Relaxed structures from a DFT study of interstitial H near the interface of amorphous HfO2 on amorphous Al2O3

They can include metastable forms and reference structures, such as a clean host or a free molecule. Learned potentials proposed many of the starting structures, and made any amorphous part.

A periodic cell (Al52HHf40O158, charge -1), relaxed in r2SCAN:
251
Lattice="11 0 0 0 11 0 0 0 23.3476" pbc="T T T"
Al 7.834 5.712 0.01
Al 3.348 7.169 0.035
O 0.793 4.519 0.137
Hf 0.111 6.567 0.222
Hf 1.216 9.511 0.373
O 2.432 0.181 0.536
Hf 4.715 2.309 0.46
O 9.695 3.096 0.506
O 3.797 5.45 0.524
O 7.222 7.259 0.606
Hf 8.2 1.852 0.813
Hf 4.551 9.992 0.936
Hf 8.163 8.937 1.036
O 10.182 8.287 1.108
O 1.797 7.614 1.172
O 4.487 7.819 1.33
O 8.683 0.004 1.454
O 7.521 4.975 1.616
O 6.416 9.869 1.575
O 1.015 1.957 1.678
Hf 5.396 5.801 1.861
O 4.428 1.167 2.019
O 5.091 3.761 1.976
O 10.268 5.703 2.019
Hf 0.102 3.795 2.148
O 0.919 9.875 2.372
O 7.079 1.743 2.606
O 3.473 9.946 2.607
Hf 2.356 0.715 2.766
O 1.679 4.399 3.048
Hf 3.026 8.018 3.119
Hf 10.762 8.25 3.124
O 8.519 9.009 3.102
O 3.98 6.261 3.341
Hf 7.406 10.832 3.277
Hf 8.448 5.253 3.394
O 9.569 3.477 3.518
O 6.608 6.452 3.505
Hf 5.299 2.612 3.691
O 1.324 7.156 3.708
O 3.494 1.794 4.167
O 9.469 6.955 4.172
O 6.181 9.529 4.22
O 7.103 3.942 4.315
O 1.251 0.859 4.441
O 8.927 0.496 4.501
O 4.522 4.212 4.641
Hf 2.61 5.183 4.611
Hf 7.482 7.958 4.683
O 10.84 9.121 4.929
Hf 8.386 2.466 5.034
O 3.367 8.57 4.975
O 6.442 1.579 5.167
Hf 10.765 0.071 5.466
O 1.93 3.528 5.585
Hf 5.721 5.585 5.616
O 7.776 6.003 5.682
O 1.317 6.065 6.039
O 5.899 7.631 5.997
O 4.191 0.254 6.143
Hf 2.64 1.63 6.132
O 10.054 5.087 6.113
Hf 10.487 7.202 6.103
Hf 4.78 9.317 6.099
H 6.651 10.331 6.113
O 10.264 2.051 6.15
O 8.631 8.62 6.16
O 3.821 5.939 6.414
O 1.404 0.019 6.832
O 8.102 3.155 6.883
O 4.336 2.781 7.032
Hf 0.636 4.152 7.005
Hf 5.685 1.189 7.213
O 0.892 8.21 7.319
O 9.89 10.603 7.396
O 6.262 4.992 7.479
Hf 8.412 5.087 7.461
Hf 7.871 9.86 7.522
O 7.742 0.84 7.647
Hf 2.552 6.981 7.641
O 1.548 2.431 7.837
O 9.543 6.916 7.851
O 3.68 8.702 7.854
Hf 9.459 1.796 8.081
O 5.783 10.176 8.056
O 10.056 3.825 8.405
O 1.481 5.354 8.389
Hf 0.625 9.937 8.365
Hf 4.881 4.017 8.624
O 3.79 0.821 8.747
O 5.981 2.333 8.967
O 4.099 5.904 9.279
O 10.968 0.814 9.375
O 8.3 9.193 9.357
O 8.328 5.467 9.521
Hf 4.236 9.944 9.474
Hf 2.165 1.688 9.636
O 3.156 3.536 9.644
O 2.063 10.33 9.785
O 2.195 7.311 9.925
Hf 9.36 7.347 9.853
O 10.936 8.675 9.904
O 8.868 2.2 9.991
O 5.752 8.44 10.085
Hf 2.163 5.239 10.272
Hf 9.544 4.072 10.513
O 0.762 3.796 10.563
O 5.711 10.924 10.658
O 5.574 4.008 10.795
Hf 5.53 1.901 10.904
Hf 4.497 7.125 10.875
O 10.473 6.059 11.008
Hf 7.206 9.604 11.058
Hf 10.151 0.86 11.294
O 3.635 1.602 11.289
Hf 1.473 8.881 11.338
O 3.576 8.917 11.288
O 8.335 7.86 11.509
O 1.221 1.457 11.621
O 8.211 0.293 11.763
O 3.159 5.934 12.017
O 10.116 2.717 12.127
O 8.212 4.449 12.051
Al 6.477 4.75 12.068
O 6.092 6.489 12.055
O 10.936 10.114 12.1
Al 0.82 3.197 12.238
O 6.438 2.111 12.711
Al 2.684 1.234 12.754
Al 10.696 6.285 12.763
O 1.073 7.451 12.841
Al 7.44 7.331 12.98
O 6.817 9.091 13.013
O 0.575 4.785 13.12
O 2.091 10.468 13.221
Al 8.089 1.342 13.321
O 2.193 2.938 13.375
O 9.027 6.347 13.581
Al 2.692 6.621 13.621
O 4.209 0.664 13.655
O 9.79 0.732 13.689
O 6.553 4.591 13.867
Al 0.306 10.667 13.856
Al 8.342 4.545 13.97
O 3.496 8.2 14.023
Al 5.595 1.557 14.194
O 8.605 2.812 14.306
Al 3.542 10.025 14.253
O 6.99 0.484 14.528
O 4.335 5.866 14.496
Al 1.49 4.1 14.68
Al 6.81 9.718 14.665
O 6.714 7.293 14.754
O 0.849 1.202 14.879
Al 10.2 2.116 14.907
Al 4.862 7.531 15.02
Al 5.357 4.616 15.136
O 1.915 5.847 15.074
O 10.804 9.633 15.206
O 5.152 9.508 15.299
O 5.197 2.805 15.404
O 10.814 3.801 15.362
O 8.207 9.173 15.609
O 8.41 5.201 15.797
O 3.048 10.815 15.778
Al 8.195 7.288 15.865
Al 2.175 1.351 16.034
O 2.385 3.208 15.987
O 9.97 7.074 16.206
O 9.65 1.21 16.323
Al 9.312 10.411 16.335
Al 10.238 5.184 16.435
Al 0.046 8.45 16.497
O 4.286 7.351 16.692
Al 2.273 6.263 16.805
O 5.841 4.9 16.881
Al 4.34 10.303 16.984
O 1.617 7.925 17.146
Al 5.501 2.398 17.165
O 5.294 0.725 17.345
Al 7.625 4.665 17.327
O 7.241 2.853 17.36
O 0.723 5.506 17.352
O 7.358 7.172 17.475
Al 8.512 1.659 17.555
O 10.336 9.696 17.624
O 8.003 10.985 17.585
O 2.495 1.558 17.741
Al 2.535 3.397 17.775
Al 5.614 7.626 17.803
O 9.588 4.38 17.934
O 3.192 5.181 17.895
O 5.525 9.341 18.02
O 2.963 10.074 18.192
O 4.413 3.176 18.42
Al 4.904 4.994 18.456
Al 2.128 8.66 18.678
Al 6.866 10.269 18.68
O 1.173 3.545 18.949
Al 0.164 5.052 19.028
O 9.137 2.063 19.122
O 7.622 5.138 19.064
Al 2.705 0.513 19.239
O 5.321 6.596 19.171
Al 8.025 6.99 19.248
Al 10.704 10.385 19.218
O 0.874 0.637 19.543
O 9.749 6.878 19.479
O 7.675 8.888 19.481
Al 8.828 3.852 19.579
O 0.686 8.994 19.655
O 3.073 7.935 19.945
O 1.141 6.257 19.957
O 6.719 0.446 20.078
Al 1.019 2.306 20.198
O 2.771 1.997 20.283
O 5.373 4.459 20.274
Al 3.998 3.221 20.38
Al 0.022 7.558 20.436
O 9.472 10.811 20.376
Al 8.279 1.296 20.524
O 10.278 4.24 20.54
O 3.804 10.652 20.518
Al 2.717 6.324 20.777
O 7.854 3.058 20.856
Al 5.758 6.109 20.982
O 7.287 7.009 20.97
O 3.003 4.543 21.111
Al 4.009 8.902 21.14
Al 5.295 0.341 21.24
Al 7.28 8.746 21.192
O 5.104 2.261 21.389
O 5.694 9.401 21.535
Al 6.406 3.507 21.647
O 4.358 6.983 21.714
O 0.502 2.424 21.906
O 0.103 8.075 22.135
Al 9.58 10.663 22.122
O 8.498 1.032 22.302
Al 10.406 3.886 22.349
O 6.446 5.12 22.412
O 1.986 6.361 22.427
O 8.453 9.319 22.388
O 9.487 5.544 22.722
O 3.16 8.979 22.783
Al 2.543 4.574 22.894
O 0.116 10.964 22.874
O 5.131 0.434 23.006
O 2.856 2.813 23.222
Al 1.373 1.564 23.287
O 6.642 2.736 23.298

A periodic cell (Al52HHf40O158, charge -1), relaxed in r2SCAN:
251
Lattice="11 0 0 0 11 0 0 0 23.3476" pbc="T T T"
O 0.732 4.541 0.104
Al 3.41 7.169 0.071
Hf 10.977 6.575 0.204
Hf 1.186 9.562 0.339
Hf 4.703 2.259 0.441
O 2.425 0.209 0.487
O 9.671 3.052 0.52
O 3.782 5.478 0.61
O 6.929 7.23 0.626
Hf 8.173 1.788 0.83
Hf 4.442 10.03 1.074
O 1.339 7.706 1.246
O 9.779 8.035 1.231
Hf 7.959 8.923 1.185
O 8.525 10.91 1.442
O 4.354 7.833 1.492
O 0.965 1.95 1.622
O 7.514 4.997 1.604
O 5.097 3.714 1.94
Hf 5.465 5.813 1.875
O 4.372 1.078 1.995
O 10.254 5.623 2.04
O 6.187 9.859 1.984
Hf 0.077 3.764 2.119
O 0.607 10.018 2.206
O 7.072 1.724 2.622
Hf 2.272 0.76 2.729
O 3.145 9.886 2.652
O 1.722 4.372 2.953
Hf 10.975 8.177 2.979
O 8.272 9.052 3.238
Hf 8.513 5.292 3.366
O 9.578 3.467 3.51
O 4.194 6.235 3.533
O 6.723 6.504 3.486
Hf 3.339 8.051 3.546
Hf 7.319 10.877 3.537
Hf 5.304 2.58 3.651
O 1.568 7.162 3.697
O 3.474 1.772 4.102
O 9.575 6.995 4.114
H 4.841 9.152 4.209
O 7.094 3.952 4.311
O 9.015 0.54 4.412
O 1.224 0.875 4.406
Hf 2.631 5.082 4.528
O 4.53 4.125 4.611
Hf 7.628 7.914 4.819
O 10.969 9.081 4.818
Hf 8.445 2.48 5.004
O 6.478 1.477 5.083
Hf 10.783 0 5.418
O 6.847 9.833 5.358
O 1.891 3.473 5.506
Hf 5.809 5.507 5.498
O 7.884 5.959 5.62
O 3.221 8.059 5.583
O 5.898 7.524 5.922
O 1.428 6.005 5.971
O 4.18 0.175 6.076
Hf 2.626 1.583 6.055
O 10.284 2.013 6.118
O 10.143 5.052 6.053
Hf 10.606 7.171 6.066
Hf 4.775 9.235 6.181
O 8.867 8.468 6.276
O 3.954 5.552 6.642
O 8.155 3.147 6.845
O 1.422 10.978 6.773
O 4.285 2.731 6.854
Hf 0.707 4.157 6.998
Hf 5.623 1.222 7.231
O 0.945 8.199 7.312
O 6.382 4.981 7.396
Hf 8.502 5.066 7.443
Hf 7.913 9.845 7.391
O 9.907 10.614 7.351
O 7.719 0.832 7.525
Hf 2.681 7.011 7.485
O 1.61 2.416 7.793
O 5.864 10.133 7.806
O 9.725 6.786 7.858
Hf 9.454 1.783 8.027
O 3.761 8.697 8.001
Hf 4.734 4.189 8.293
O 1.576 5.409 8.337
O 10.111 3.807 8.37
Hf 0.662 9.933 8.35
O 3.888 0.837 8.674
O 5.921 2.533 8.799
O 8.301 9.171 9.22
O 10.99 0.823 9.328
O 4.112 5.987 9.271
O 8.359 5.468 9.492
Hf 4.298 9.995 9.515
Hf 2.213 1.709 9.602
O 3.238 3.543 9.6
O 2.117 10.377 9.742
Hf 9.415 7.345 9.805
O 8.862 2.213 9.935
O 10.951 8.72 9.889
O 2.185 7.345 10.036
O 5.768 8.513 10.088
Hf 2.208 5.284 10.239
O 5.887 0.053 10.426
O 0.823 3.817 10.524
Hf 9.563 4.074 10.484
Hf 5.521 2.061 10.757
O 5.568 4.077 10.844
Hf 4.511 7.17 10.885
O 10.499 6.065 10.986
Hf 7.271 9.65 10.989
O 3.681 1.53 11.236
Hf 10.199 0.865 11.253
Hf 1.508 8.893 11.345
O 3.619 9.001 11.291
O 8.381 7.903 11.453
O 1.266 1.475 11.57
O 8.284 0.291 11.724
O 8.246 4.477 12.03
O 3.203 5.946 12.02
O 6.13 6.551 12.038
O 10.152 2.727 12.068
Al 6.511 4.811 12.058
O 10.959 10.134 12.089
Al 0.856 3.214 12.201
O 6.448 2.083 12.611
Al 2.716 1.23 12.718
Al 10.72 6.294 12.744
O 1.092 7.464 12.845
Al 7.484 7.39 12.941
O 6.856 9.144 12.959
O 0.593 4.786 13.108
O 2.096 10.486 13.22
Al 8.103 1.357 13.265
O 2.206 2.926 13.358
O 9.048 6.377 13.556
Al 2.713 6.62 13.625
O 4.21 0.672 13.655
O 9.806 0.756 13.67
O 6.574 4.618 13.847
Al 8.361 4.568 13.947
Al 0.307 10.685 13.855
O 3.506 8.211 14.013
Al 5.614 1.58 14.118
O 8.617 2.831 14.26
Al 3.547 10.039 14.255
O 7.004 0.509 14.485
O 4.348 5.885 14.493
Al 6.818 9.742 14.629
Al 1.493 4.089 14.672
O 6.731 7.335 14.72
O 0.836 1.209 14.899
Al 10.189 2.122 14.904
Al 4.878 7.554 15.013
Al 5.369 4.626 15.109
O 1.919 5.84 15.078
O 10.801 9.645 15.205
O 5.165 9.525 15.28
O 5.216 2.818 15.352
O 10.814 3.809 15.363
O 8.201 9.194 15.602
O 8.405 5.21 15.784
O 3.033 10.797 15.79
Al 8.188 7.308 15.86
Al 2.168 1.343 16.041
O 2.387 3.202 15.99
O 9.962 7.087 16.202
O 9.605 1.214 16.311
Al 9.306 10.414 16.336
Al 10.222 5.186 16.435
Al 0.043 8.46 16.494
O 4.304 7.373 16.686
Al 2.239 6.258 16.811
O 5.828 4.89 16.87
Al 4.34 10.307 16.987
Al 5.479 2.413 17.126
O 1.612 7.93 17.158
O 5.262 0.746 17.307
Al 7.616 4.657 17.314
O 7.225 2.847 17.36
O 0.687 5.529 17.379
O 7.351 7.166 17.475
Al 8.481 1.641 17.563
O 10.332 9.7 17.628
O 7.997 10.96 17.619
O 2.444 1.551 17.756
Al 2.519 3.393 17.782
Al 5.612 7.63 17.812
O 9.551 4.364 17.925
O 3.167 5.193 17.9
O 5.528 9.349 18.032
O 2.969 10.072 18.225
O 4.381 3.174 18.396
Al 4.88 4.984 18.445
Al 2.117 8.661 18.695
Al 6.882 10.226 18.723
O 1.147 3.567 18.955
O 9.123 2.026 19.134
Al 0.115 5.069 19.052
O 7.588 5.114 19.063
O 5.314 6.587 19.179
Al 10.67 10.374 19.238
Al 2.668 0.515 19.259
Al 7.996 6.949 19.261
O 9.728 6.834 19.47
O 7.656 8.827 19.523
O 0.833 0.632 19.563
Al 8.788 3.818 19.57
O 0.661 8.98 19.664
O 1.087 6.241 20.048
O 3.032 7.924 19.988
O 6.689 0.423 20.096
Al 0.969 2.316 20.186
O 2.727 2.012 20.29
O 5.329 4.43 20.268
Al 3.948 3.231 20.424
Al 10.964 7.564 20.447
O 9.418 10.736 20.402
Al 8.26 1.257 20.54
O 10.225 4.218 20.539
O 3.733 10.654 20.589
O 7.809 3.02 20.845
Al 2.664 6.334 20.849
Al 5.714 6.076 20.985
O 7.27 6.946 21.017
O 2.976 4.566 21.185
Al 7.24 8.687 21.235
Al 3.965 8.896 21.177
Al 5.275 0.284 21.27
O 5.039 2.238 21.451
O 5.655 9.367 21.48
Al 6.377 3.466 21.661
O 4.345 6.978 21.75
O 0.47 2.433 21.896
O 10.955 8.105 22.145
Al 9.498 10.573 22.162
O 8.473 0.996 22.309
Al 10.34 3.87 22.351
O 6.356 5.069 22.422
O 1.981 6.437 22.529
O 8.32 9.281 22.494
O 9.37 5.503 22.717
O 0.067 10.959 22.821
O 3.155 8.947 22.863
Al 2.515 4.605 22.968
O 5.181 0.341 23.055
Al 1.35 1.581 23.242
O 6.635 2.689 23.305
O 2.84 2.835 23.258
Al 7.728 5.75 23.327

A periodic cell (Al52HHf40O158, charge -1), relaxed in r2SCAN:
251
Lattice="11 0 0 0 11 0 0 0 23.3476" pbc="T T T"
Al 3.327 7.138 0.046
O 0.754 4.508 0.131
Hf 0.045 6.545 0.266
Hf 1.19 9.494 0.317
Hf 4.673 2.292 0.421
O 2.388 0.152 0.458
O 9.669 3.065 0.503
O 3.765 5.412 0.543
O 7.099 7.255 0.589
Hf 8.167 1.831 0.832
Hf 4.494 9.987 0.994
Hf 8.031 8.931 1.119
O 1.725 7.607 1.179
O 9.991 8.174 1.166
O 4.41 7.768 1.382
O 8.539 10.952 1.464
O 0.972 1.932 1.631
O 7.467 4.961 1.567
O 4.281 1.112 1.916
Hf 5.359 5.735 1.899
O 6.264 9.769 1.867
O 5.057 3.675 1.986
O 10.2 5.603 1.99
Hf 0.091 3.753 2.148
O 0.755 9.944 2.272
O 3.307 9.871 2.597
Hf 2.264 0.679 2.711
O 7.131 1.793 2.668
O 1.668 4.412 3.044
Hf 2.911 7.921 3.111
Hf 10.63 8.413 3.146
O 8.379 9.001 3.202
Hf 8.468 5.257 3.292
O 3.941 6.201 3.407
Hf 7.282 10.881 3.438
O 9.576 3.465 3.508
O 6.64 6.445 3.496
H 5.478 0.349 3.701
Hf 5.279 2.39 3.655
O 1.133 7.274 3.707
O 3.397 1.75 4.096
O 9.446 6.939 4.162
O 7.154 4.017 4.349
O 1.179 0.832 4.396
O 8.912 0.59 4.534
O 4.56 4.083 4.63
Hf 2.681 4.975 4.64
Hf 7.533 7.885 4.81
O 3.285 8.518 4.957
O 10.732 9.19 4.975
Hf 8.393 2.545 5.069
O 6.675 9.778 5.201
O 6.461 1.724 5.338
Hf 10.706 0.126 5.474
O 1.836 3.402 5.539
Hf 5.787 5.469 5.567
O 7.783 6.031 5.789
O 5.721 7.503 5.791
O 1.423 6.004 6.013
O 4.175 0.209 6.087
Hf 2.594 1.537 6.062
O 10.084 5.038 6.084
Hf 10.564 7.127 6.062
Hf 4.679 9.241 6.104
O 10.304 2.097 6.217
O 8.718 8.436 6.318
O 3.88 5.584 6.64
O 1.385 10.976 6.797
O 4.196 2.728 6.919
O 8.15 3.157 6.952
Hf 0.614 4.053 7.005
Hf 5.609 1.238 7.232
O 0.933 8.181 7.289
Hf 7.863 9.828 7.439
O 9.85 10.63 7.394
O 6.309 4.945 7.478
Hf 8.446 5.08 7.505
O 7.668 0.819 7.629
Hf 2.539 6.9 7.675
O 1.59 2.372 7.839
O 5.822 10.103 7.783
O 9.73 6.779 7.886
O 3.712 8.628 7.859
Hf 9.388 1.782 8.105
Hf 4.66 4.134 8.33
Hf 0.606 9.917 8.331
O 10.077 3.804 8.448
O 1.542 5.235 8.372
O 3.854 0.777 8.705
O 5.868 2.52 8.848
O 8.274 9.159 9.244
O 4.06 5.949 9.292
O 10.969 0.797 9.368
Hf 4.288 9.911 9.449
O 8.329 5.475 9.55
Hf 2.2 1.648 9.618
O 3.195 3.506 9.686
O 2.093 10.299 9.723
Hf 9.386 7.325 9.829
O 2.027 7.262 9.861
O 10.9 8.723 9.887
O 8.83 2.195 10.006
O 5.777 8.452 10.051
Hf 2.151 5.229 10.297
O 5.827 10.992 10.448
Hf 9.559 4.055 10.53
O 0.764 3.786 10.569
Hf 5.501 2.022 10.791
O 5.529 4.051 10.92
Hf 4.601 7.073 10.893
O 10.489 6.058 11.008
Hf 7.243 9.635 11.015
O 3.586 8.847 11.192
Hf 10.197 0.826 11.287
O 3.669 1.494 11.26
Hf 1.474 8.834 11.284
O 8.382 7.908 11.486
O 1.256 1.443 11.6
O 8.272 0.251 11.748
O 3.18 5.981 11.994
O 10.138 2.686 12.119
O 8.256 4.45 12.082
Al 6.522 4.75 12.112
O 6.175 6.503 12.066
O 10.98 10.093 12.097
Al 0.841 3.171 12.234
O 6.462 2.062 12.631
Al 2.716 1.207 12.741
Al 10.717 6.279 12.762
O 1.093 7.446 12.831
Al 7.504 7.372 12.97
O 6.819 9.116 12.974
O 0.605 4.775 13.105
O 2.118 10.465 13.228
Al 8.111 1.331 13.288
O 2.218 2.918 13.363
O 9.057 6.367 13.581
Al 2.71 6.629 13.618
O 4.227 0.654 13.662
O 9.81 0.71 13.686
O 6.584 4.58 13.894
Al 0.332 10.65 13.86
Al 8.372 4.537 13.99
O 3.526 8.201 14.002
Al 5.623 1.562 14.138
O 8.62 2.795 14.294
Al 3.562 10.025 14.264
O 7.009 0.487 14.505
O 4.358 5.863 14.47
Al 6.82 9.723 14.644
Al 1.505 4.088 14.674
O 6.742 7.313 14.733
O 0.856 1.193 14.884
Al 10.207 2.097 14.906
Al 4.887 7.53 15.007
Al 5.36 4.602 15.131
O 1.934 5.84 15.069
O 10.824 9.621 15.212
O 10.821 3.797 15.349
O 5.17 9.503 15.295
O 5.211 2.789 15.378
O 8.218 9.178 15.595
O 8.423 5.191 15.796
O 3.054 10.797 15.79
Al 8.202 7.296 15.868
Al 2.181 1.336 16.035
O 2.394 3.195 15.985
O 9.973 7.069 16.213
O 9.647 1.198 16.327
Al 9.32 10.402 16.34
Al 10.241 5.173 16.437
Al 0.053 8.441 16.505
O 4.299 7.336 16.674
Al 2.274 6.253 16.807
O 5.841 4.883 16.874
Al 4.342 10.293 16.996
Al 5.5 2.382 17.145
O 1.622 7.915 17.156
O 5.296 0.712 17.349
Al 7.626 4.649 17.321
O 7.242 2.837 17.356
O 0.721 5.5 17.355
O 7.358 7.164 17.472
Al 8.507 1.638 17.562
O 10.338 9.681 17.632
O 8.007 10.96 17.601
O 2.474 1.542 17.745
Al 2.531 3.381 17.776
Al 5.612 7.61 17.802
O 9.585 4.367 17.934
O 3.188 5.169 17.894
O 5.522 9.325 18.026
O 2.962 10.059 18.207
O 4.401 3.154 18.399
Al 4.899 4.969 18.45
Al 2.115 8.649 18.692
Al 6.865 10.245 18.697
O 1.16 3.538 18.944
Al 0.151 5.046 19.033
O 9.134 2.04 19.131
O 7.613 5.121 19.058
Al 2.688 0.498 19.249
O 5.318 6.574 19.167
Al 10.683 10.363 19.238
Al 8.011 6.969 19.258
O 0.852 0.619 19.546
O 9.734 6.873 19.498
O 7.655 8.854 19.504
Al 8.815 3.833 19.578
O 0.676 8.977 19.679
O 1.12 6.248 19.973
O 3.061 7.915 19.953
O 6.703 0.428 20.087
Al 0.991 2.294 20.184
O 2.746 1.987 20.279
O 5.354 4.423 20.255
Al 3.977 3.204 20.386
O 9.439 10.767 20.394
Al 8.267 1.272 20.535
O 10.255 4.237 20.539
Al 0.003 7.547 20.467
O 3.777 10.639 20.549
Al 2.696 6.309 20.791
O 7.835 3.036 20.851
Al 5.729 6.077 20.974
O 7.272 6.966 20.988
O 2.986 4.53 21.113
Al 7.258 8.703 21.218
Al 3.989 8.879 21.152
Al 5.292 0.294 21.263
O 5.066 2.236 21.421
O 5.673 9.366 21.517
Al 6.39 3.472 21.652
O 4.336 6.951 21.72
O 0.46 2.412 21.884
Al 9.515 10.618 22.148
O 0.07 8.084 22.175
O 8.468 1.013 22.31
Al 10.364 3.874 22.35
O 6.394 5.084 22.395
O 1.958 6.349 22.44
O 8.376 9.295 22.45
O 9.436 5.54 22.717
O 3.154 8.944 22.799
Al 2.504 4.56 22.892
O 0.063 10.945 22.86
O 5.194 0.376 23.042
Al 1.329 1.542 23.242
O 2.81 2.795 23.195
O 6.625 2.711 23.306
Al 7.765 5.736 23.317
